Relaxed point defects in Ta4NbC4 (I4/m)

Each is one defect in a periodic cell, named by the atoms that it adds and removes. Nearby atoms may have rearranged, and its site needn't be the most stable one. Unless it was free, the lattice is the bulk crystal's, which may come from another functional.

Sr in place of one Ta atom (C32Nb8SrTa31), relaxed in r2SCAN:
72
Lattice="-6.9928 6.9928 0 6.9928 0 8.9498 13.9856 13.9856 17.8996" pbc="T T T"
C -1.381 4.179 2.238
Ta -4.834 7.725 2.27
Ta 1.319 2.728 4.537
C 0.68 4.881 4.497
C -2.111 6.307 4.475
Nb -0.01 6.987 4.464
Ta -2.739 8.338 4.487
C 4.186 1.386 6.718
Nb 3.503 3.491 6.705
Ta 0.756 4.837 6.714
C 2.81 5.594 6.706
Ta 2.159 7.725 6.68
Ta -0.752 9.144 6.731
C -1.381 11.171 6.712
C 6.255 2.087 8.95
Ta 5.689 4.255 8.95
Ta 2.772 5.539 8.95
C 4.893 6.269 8.95
Nb 0.028 6.994 8.95
C 2.16 7.514 8.95
Ta 4.281 8.252 8.95
Sr 1.621 9.824 8.95
C 0.649 12.024 8.95
Ta 7.747 4.844 11.233
Ta 4.839 6.224 11.196
C 4.176 8.377 11.187
Ta 6.212 9.147 11.179
C 5.604 11.184 11.182
C 2.809 12.603 11.186
Ta 2.149 14.754 11.189
C 8.381 2.808 11.344
Nb 3.51 10.502 11.296
Ta 9.732 5.656 13.433
C 9.093 7.678 13.409
C 6.298 9.096 13.419
Ta 8.312 9.721 13.362
Ta 5.634 11.241 13.422
C 7.673 11.874 13.402
C 4.881 13.3 13.424
Nb 6.983 13.979 13.435
Ta 4.254 15.33 13.412
C 8.381 9.8 15.506
Nb 10.503 10.502 15.554
Ta 7.747 11.836 15.616
Ta 11.832 6.224 15.653
C 11.169 8.377 15.663
C 9.802 12.603 15.663
Ta 9.141 14.754 15.661
Ta 6.212 16.14 15.67
C 5.604 18.177 15.668
Nb 13.962 7.053 17.9
C 13.273 9.139 17.9
Ta 12.619 11.262 17.9
Ta 9.686 12.726 17.9
C 11.865 13.312 17.9
C 9.081 14.709 17.9
Ta 11.223 15.329 17.9
Ta 8.325 16.738 17.9
C 7.672 18.866 17.9
C 15.364 9.804 20.113
Ta 14.742 11.83 20.135
Ta 11.825 13.235 20.133
C 11.179 15.371 20.131
Ta 13.233 16.137 20.119
Nb 10.496 17.477 20.145
C 9.803 19.58 20.143
Ta 16.725 12.649 22.366
C 16.086 14.671 22.39
C 13.291 16.089 22.381
Ta 12.627 18.233 22.378
Ta 18.818 13.235 24.617
C 15.364 16.797 24.636

Sr in place of one Nb atom (C32Nb7SrTa32), relaxed in r2SCAN:
72
Lattice="-6.9928 6.9928 0 6.9928 0 8.9498 13.9856 13.9856 17.8996" pbc="T T T"
Sr 0 0 0
Ta -4.765 7.787 2.218
C -1.397 4.215 2.252
Ta 1.344 2.735 4.454
C 0.69 4.877 4.498
C -2.115 6.303 4.498
Nb 0 6.993 4.541
Ta -2.735 8.336 4.495
C 4.178 1.379 6.715
Nb 3.496 3.496 6.713
Ta 0.795 4.765 6.732
C 2.815 5.614 6.715
Ta 2.227 7.787 6.732
Ta -0.795 9.22 6.732
C -1.397 11.208 6.698
C 6.244 2.258 8.95
Ta 5.616 4.32 8.95
Ta 2.798 5.639 8.95
C 4.893 6.349 8.95
Nb 6.993 6.993 8.95
C 2.258 7.741 8.95
Ta 4.32 8.369 8.95
Ta 1.354 9.791 8.95
C 0.643 11.886 8.95
C 8.372 2.815 11.184
Ta 7.736 4.851 11.21
Ta 4.851 6.249 11.21
C 4.215 8.39 11.202
Ta 6.249 9.135 11.21
Nb 3.496 10.489 11.187
C 5.614 11.171 11.184
C 2.778 12.588 11.202
Ta 2.142 14.729 11.21
Ta 9.727 5.649 13.445
C 9.108 7.683 13.448
C 6.303 9.108 13.448
Ta 8.336 9.727 13.445
Ta 5.649 11.251 13.404
C 7.683 11.87 13.402
C 4.877 13.296 13.402
Ta 4.258 15.329 13.404
Ta 11.844 6.249 15.64
C 11.208 8.39 15.648
Ta 7.736 11.844 15.64
C 9.771 12.588 15.648
Ta 9.135 14.729 15.64
Ta 6.249 16.128 15.64
C 8.372 9.808 15.665
Nb 10.489 10.489 15.663
C 5.614 18.164 15.665
C 13.342 9.092 17.9
Ta 12.631 11.187 17.9
Ta 9.665 12.609 17.9
C 11.727 13.237 17.9
C 9.092 14.629 17.9
Ta 11.187 15.34 17.9
Ta 8.369 16.658 17.9
C 7.741 18.72 17.9
Ta 14.78 11.758 20.118
Ta 11.758 13.191 20.118
C 11.171 15.365 20.134
Ta 13.191 16.213 20.118
Nb 10.489 17.482 20.137
C 9.808 19.599 20.134
C 15.383 9.771 20.152
Nb 13.986 13.986 22.308
Ta 16.72 12.642 22.354
C 16.101 14.675 22.352
C 13.296 16.101 22.352
Ta 12.642 18.244 22.395
Ta 18.751 13.191 24.632
C 15.383 16.763 24.598

Sr in place of one C atom (C31Nb8SrTa32), relaxed in r2SCAN:
72
Lattice="-6.9928 6.9928 0 6.9928 0 8.9498 13.9856 13.9856 17.8996" pbc="T T T"
C -1.34 4.21 2.184
Ta -4.811 7.758 2.263
Ta 1.354 2.723 4.493
C 0.722 4.885 4.54
C -2.084 6.306 4.465
Ta -2.703 8.33 4.474
Nb 3.466 3.473 6.628
C 4.196 1.356 6.684
Ta 0.747 4.85 6.702
C 2.81 5.627 6.697
Ta 2.182 7.758 6.687
Ta -0.734 9.191 6.743
C -1.34 11.202 6.766
C 6.309 2.158 8.95
Ta 4.729 3.916 8.95
Sr 6.947 4.716 8.95
Ta 2.675 5.697 8.95
C 4.9 6.245 8.95
C 2.127 7.68 8.95
Ta 4.272 8.35 8.95
Ta 1.547 9.59 8.95
C 8.404 2.821 11.198
Ta 4.892 6.232 11.158
C 4.213 8.377 11.194
Ta 6.251 9.153 11.206
Nb 3.519 10.495 11.162
C 5.624 11.182 11.196
C 2.847 12.606 11.209
Ta 2.145 14.726 11.192
Ta 7.85 4.876 11.447
Nb 7.005 7.008 13.439
C 9.131 7.697 13.434
C 6.319 9.103 13.437
Ta 8.347 9.716 13.406
Ta 5.648 11.242 13.419
C 7.715 11.877 13.36
C 4.909 13.299 13.435
Ta 4.29 15.323 13.426
Ta 9.785 5.692 13.463
Ta 7.85 11.869 15.403
C 9.84 12.606 15.64
Ta 6.251 16.146 15.643
Ta 11.885 6.232 15.692
C 11.206 8.377 15.655
C 8.404 9.814 15.651
Nb 10.512 10.495 15.687
Ta 9.137 14.726 15.658
C 5.624 18.174 15.654
C 13.323 9.173 17.9
Ta 12.658 11.223 17.9
Ta 9.852 12.634 17.9
C 11.905 13.267 17.9
Nb 13.97 13.98 17.9
Nb 7.018 14.252 17.9
C 9.119 14.681 17.9
Ta 11.207 15.26 17.9
Ta 8.416 16.784 17.9
C 7.683 18.887 17.9
C 15.372 9.801 20.134
Ta 14.732 11.842 20.147
Ta 11.855 13.232 20.147
Ta 13.252 16.183 20.107
C 11.189 15.341 20.166
Nb 10.459 17.458 20.222
C 9.803 19.612 20.152
Ta 16.778 12.685 22.337
Nb 13.998 14 22.361
C 16.124 14.69 22.365
C 13.312 16.096 22.362
Ta 12.641 18.234 22.381
Ta 18.848 13.232 24.602
C 15.372 16.794 24.615
